Relaxed structures from a DFT study of Cl substituting for Si at the (103)[010] symmetric tilt grain boundary in C11b MoSi2

They can include metastable forms and reference structures, such as a clean host or a free molecule. Learned potentials proposed many of the starting structures, and made any amorphous part.

A slab (ClMo60Si119), relaxed in r2SCAN with the first 15 atoms held:
180
Lattice="8.0044 6.1925 0 -8.0044 6.1925 0 0 0 35.27" pbc="T T F"
Si -2.403 2.334 18.648
Si 0.799 2.334 18.648
Mo -4.004 4.343 18.646
Mo -0.802 4.343 18.646
Mo 2.4 4.343 18.646
Mo 5.601 4.343 18.646
Si -5.604 6.364 18.648
Si -2.403 6.364 18.648
Si 0.799 6.364 18.648
Si 4 6.364 18.648
Si 7.202 6.364 18.648
Si -4.004 8.526 18.648
Si -0.802 8.526 18.648
Si 2.4 8.526 18.648
Mo 0.799 10.535 18.646
Cl 5.606 6.992 4.991
Si 3.808 3.888 6.445
Si -0.606 10.082 6.447
Si 0.762 3.83 6.517
Si -7.343 5.994 6.505
Si 2.545 5.996 6.507
Si 2.439 10.022 6.515
Mo -0.864 1.876 6.598
Si -2.4 4.038 6.551
Si -4 6.11 6.575
Si -0.799 6.108 6.574
Mo -5.653 8.005 6.607
Mo 0.851 8.007 6.608
Mo -2.4 8.136 6.631
Mo 4.068 8.067 6.598
Si -2.401 2.275 8.513
Si 0.795 2.259 8.537
Mo -3.994 4.364 8.537
Mo -0.808 4.364 8.539
Si -5.635 6.388 8.52
Si 0.833 6.389 8.52
Si 4.056 6.397 8.498
Si 7.154 6.397 8.499
Si -2.4 6.451 8.543
Si -4.042 8.472 8.505
Si -0.76 8.473 8.505
Si 2.408 8.451 8.537
Mo -2.4 10.494 8.523
Mo 2.371 4.338 8.566
Mo 0.833 10.53 8.568
Si 4.008 4.76 10.517
Si -2.401 8.896 10.547
Si -0.805 10.952 10.518
Mo 0.791 0.63 10.581
Si -0.805 2.687 10.568
Si 2.395 2.69 10.567
Si -5.6 4.778 10.558
Si -2.401 4.778 10.552
Si 0.799 4.778 10.558
Mo -4.001 6.825 10.578
Mo -0.8 6.825 10.579
Mo 2.412 6.822 10.581
Mo 5.604 6.831 10.578
Si 0.807 8.883 10.568
Si 4.008 8.88 10.567
Si -0.801 1.047 12.568
Mo -2.401 3.107 12.591
Mo 0.798 3.105 12.595
Mo 4.002 3.103 12.589
Si -4.002 5.164 12.595
Si -0.8 5.164 12.595
Si 2.409 5.159 12.59
Si 5.604 5.157 12.584
Si -5.606 7.242 12.567
Si -2.401 7.242 12.563
Si 0.805 7.242 12.567
Si 4.004 7.239 12.568
Mo -0.8 9.296 12.59
Mo 2.405 9.297 12.595
Si 0.794 11.352 12.59
Si 0.8 1.442 14.615
Si -4.002 3.528 14.591
Si -0.8 3.528 14.591
Si 2.402 3.526 14.588
Mo -5.604 5.584 14.614
Mo -2.401 5.584 14.615
Mo 0.802 5.584 14.614
Mo 4.004 5.584 14.613
Mo 7.203 5.584 14.614
Si -4.002 7.635 14.613
Si -0.801 7.635 14.613
Si 2.402 7.634 14.615
Si 5.604 7.633 14.616
Si -2.401 9.719 14.586
Si 0.8 9.719 14.588
Mo -0.799 1.863 16.632
Mo 2.403 1.863 16.631
Si -2.401 3.919 16.626
Si 0.801 3.919 16.625
Si 4.003 3.918 16.624
Si -7.204 5.996 16.626
Si -4.002 5.997 16.626
Si -0.8 5.997 16.626
Si 2.402 5.996 16.626
Si 5.603 5.996 16.627
Mo -2.4 8.055 16.631
Mo 0.802 8.055 16.631
Mo 4.004 8.055 16.632
Si -0.801 10.111 16.625
Si 2.401 10.111 16.625
Mo -0.806 1.863 20.662
Mo 2.396 1.863 20.661
Si -2.405 3.921 20.668
Si 0.797 3.921 20.668
Si 3.999 3.921 20.668
Si -7.207 5.998 20.668
Si -4.005 5.998 20.668
Si -0.804 5.998 20.668
Si 2.398 5.998 20.668
Si 5.6 5.998 20.668
Mo -2.406 8.056 20.662
Mo 0.796 8.055 20.661
Mo 3.997 8.056 20.662
Si -0.804 10.113 20.668
Si 2.398 10.113 20.668
Si 0.797 1.443 22.682
Si -4.006 3.526 22.704
Si -0.804 3.526 22.704
Si 2.398 3.526 22.704
Mo -5.607 5.586 22.683
Mo -2.405 5.586 22.684
Mo 0.797 5.585 22.683
Mo 3.999 5.585 22.684
Mo 7.2 5.585 22.684
Si -4.006 7.636 22.682
Si -0.804 7.636 22.682
Si 2.398 7.636 22.682
Si 5.6 7.636 22.682
Si -2.405 9.718 22.704
Si 0.797 9.718 22.704
Si -0.804 1.056 24.731
Mo -2.405 3.111 24.691
Mo 0.797 3.111 24.691
Mo 3.999 3.111 24.691
Si -4.006 5.17 24.706
Si -0.804 5.17 24.706
Si 2.398 5.17 24.706
Si 5.6 5.17 24.706
Si -5.606 7.248 24.731
Si -2.405 7.248 24.731
Si 0.797 7.248 24.731
Si 3.999 7.248 24.731
Mo -0.804 9.304 24.691
Mo 2.398 9.304 24.691
Si 0.797 11.362 24.706
Mo 0.796 0.643 26.742
Si -0.803 2.701 26.732
Si 2.399 2.701 26.732
Mo -4.006 6.836 26.742
Mo -0.805 6.836 26.742
Mo 2.397 6.836 26.742
Mo 5.599 6.836 26.742
Si -2.404 8.894 26.732
Si 0.798 8.894 26.732
Si 3.999 8.894 26.732
Si -5.605 4.751 26.758
Si -2.403 4.751 26.758
Si 0.798 4.751 26.758
Si 4 4.751 26.758
Si -0.802 10.944 26.758
Si -2.404 2.356 28.694
Si 0.797 2.356 28.694
Mo -4.002 4.316 28.659
Mo -0.8 4.316 28.659
Mo 2.402 4.316 28.659
Si -4.005 8.549 28.693
Si -0.804 8.549 28.694
Si 2.398 8.549 28.694
Mo -2.401 10.508 28.659
Mo 0.801 10.508 28.659
Si -5.606 6.348 28.775
Si -2.404 6.348 28.775
Si 0.798 6.348 28.775
Si 4 6.348 28.775
Si 7.202 6.348 28.775
